Relaxed structures: AgGa2PSe2

Biaxial strain was applied to AgGa2PSe2 in the (001) plane. Positive strain is tensile. Indices refer to the conventional cell of the ordered crystal (I-4m2). The atoms and the rest of the lattice relaxed, so that the only stress is the imposed one.

AgGa2PSe2 (I-4m2), relaxed in HSE06 (VASP):
{"group": "I-4m2", "cell": {"a": 3.921, "c": 18.285}, "sites": [["Ag", "2a", 0, 0, 0], ["Ga", "4e", 0, 0, 0.3232], ["P", "2c", 0, 0.5, 0.25], ["Se", "4f", 0, 0.5, 0.598]]}

AgGa2PSe2 (I-4m2), -0.5% biaxial strain in the (001) plane, relaxed in HSE06 (VASP):
{"group": "I-4m2", "cell": {"a": 3.901, "c": 18.38}, "sites": [["Ag", "2a", 0, 0, 0], ["Ga", "4e", 0, 0, 0.3232], ["P", "2c", 0, 0.5, 0.25], ["Se", "4f", 0, 0.5, 0.5981]]}

AgGa2PSe2 (I-4m2), -0.5% biaxial strain in the (001) plane, relaxed in PBEsol (VASP):
{"group": "I-4m2", "cell": {"a": 3.887, "c": 18.053}, "sites": [["Ag", "2a", 0, 0, 0], ["Ga", "4e", 0, 0, 0.3241], ["P", "2c", 0, 0.5, 0.25], ["Se", "4f", 0, 0.5, 0.5951]]}

AgGa2PSe2 (I-4m2), -0.5% biaxial strain in the (001) plane, relaxed in r2SCAN (VASP):
{"group": "I-4m2", "cell": {"a": 3.89, "c": 18.335}, "sites": [["Ag", "2a", 0, 0, 0], ["Ga", "4e", 0, 0, 0.3233], ["P", "2c", 0, 0.5, 0.25], ["Se", "4f", 0, 0.5, 0.5975]]}

AgGa2PSe2 (I-4m2), +0.5% biaxial strain in the (001) plane, relaxed in HSE06 (VASP):
{"group": "I-4m2", "cell": {"a": 3.94, "c": 18.192}, "sites": [["Ag", "2a", 0, 0, 0], ["Ga", "4e", 0, 0, 0.3232], ["P", "2c", 0, 0.5, 0.25], ["Se", "4f", 0, 0.5, 0.5979]]}

AgGa2PSe2 (I-4m2), +0.5% biaxial strain in the (001) plane, relaxed in PBEsol (VASP):
{"group": "I-4m2", "cell": {"a": 3.926, "c": 17.856}, "sites": [["Ag", "2a", 0, 0, 0], ["Ga", "4e", 0, 0, 0.3242], ["P", "2c", 0, 0.5, 0.25], ["Se", "4f", 0, 0.5, 0.5949]]}

AgGa2PSe2 (I-4m2), +0.5% biaxial strain in the (001) plane, relaxed in r2SCAN (VASP):
{"group": "I-4m2", "cell": {"a": 3.93, "c": 18.148}, "sites": [["Ag", "2a", 0, 0, 0], ["Ga", "4e", 0, 0, 0.3233], ["P", "2c", 0, 0.5, 0.25], ["Se", "4f", 0, 0.5, 0.5973]]}

AgGa2PSe2 (I-4m2), +1% biaxial strain in the (001) plane, relaxed in HSE06 (VASP):
{"group": "I-4m2", "cell": {"a": 3.96, "c": 18.096}, "sites": [["Ag", "2a", 0, 0, 0], ["Ga", "4e", 0, 0, 0.3232], ["P", "2c", 0, 0.5, 0.25], ["Se", "4f", 0, 0.5, 0.5978]]}

AgGa2PSe2 (I-4m2), +1% biaxial strain in the (001) plane, relaxed in PBEsol (VASP):
{"group": "I-4m2", "cell": {"a": 3.946, "c": 17.756}, "sites": [["Ag", "2a", 0, 0, 0], ["Ga", "4e", 0, 0, 0.3242], ["P", "2c", 0, 0.5, 0.25], ["Se", "4f", 0, 0.5, 0.5948]]}

AgGa2PSe2 (I-4m2), +1% biaxial strain in the (001) plane, relaxed in r2SCAN (VASP):
{"group": "I-4m2", "cell": {"a": 3.949, "c": 18.051}, "sites": [["Ag", "2a", 0, 0, 0], ["Ga", "4e", 0, 0, 0.3233], ["P", "2c", 0, 0.5, 0.25], ["Se", "4f", 0, 0.5, 0.5972]]}

AgGa2PSe2 (I-4m2), +1% biaxial strain in the (001) plane, other dimensions held, relaxed in HSE06 (VASP):
{"group": "I-4m2", "cell": {"a": 3.96, "c": 18.287}, "sites": [["Ag", "2a", 0, 0, 0], ["Ga", "4e", 0, 0, 0.3231], ["P", "2c", 0, 0.5, 0.25], ["Se", "4f", 0, 0.5, 0.5983]]}

AgGa2PSe2 (I-4m2), +1% biaxial strain in the (001) plane, other dimensions held, relaxed in PBEsol (VASP):
{"group": "I-4m2", "cell": {"a": 3.946, "c": 17.955}, "sites": [["Ag", "2a", 0, 0, 0], ["Ga", "4e", 0, 0, 0.3241], ["P", "2c", 0, 0.5, 0.25], ["Se", "4f", 0, 0.5, 0.5951]]}

AgGa2PSe2 (I-4m2), +1% biaxial strain in the (001) plane, other dimensions held, relaxed in r2SCAN (VASP):
{"group": "I-4m2", "cell": {"a": 3.949, "c": 18.243}, "sites": [["Ag", "2a", 0, 0, 0], ["Ga", "4e", 0, 0, 0.3232], ["P", "2c", 0, 0.5, 0.25], ["Se", "4f", 0, 0.5, 0.5976]]}
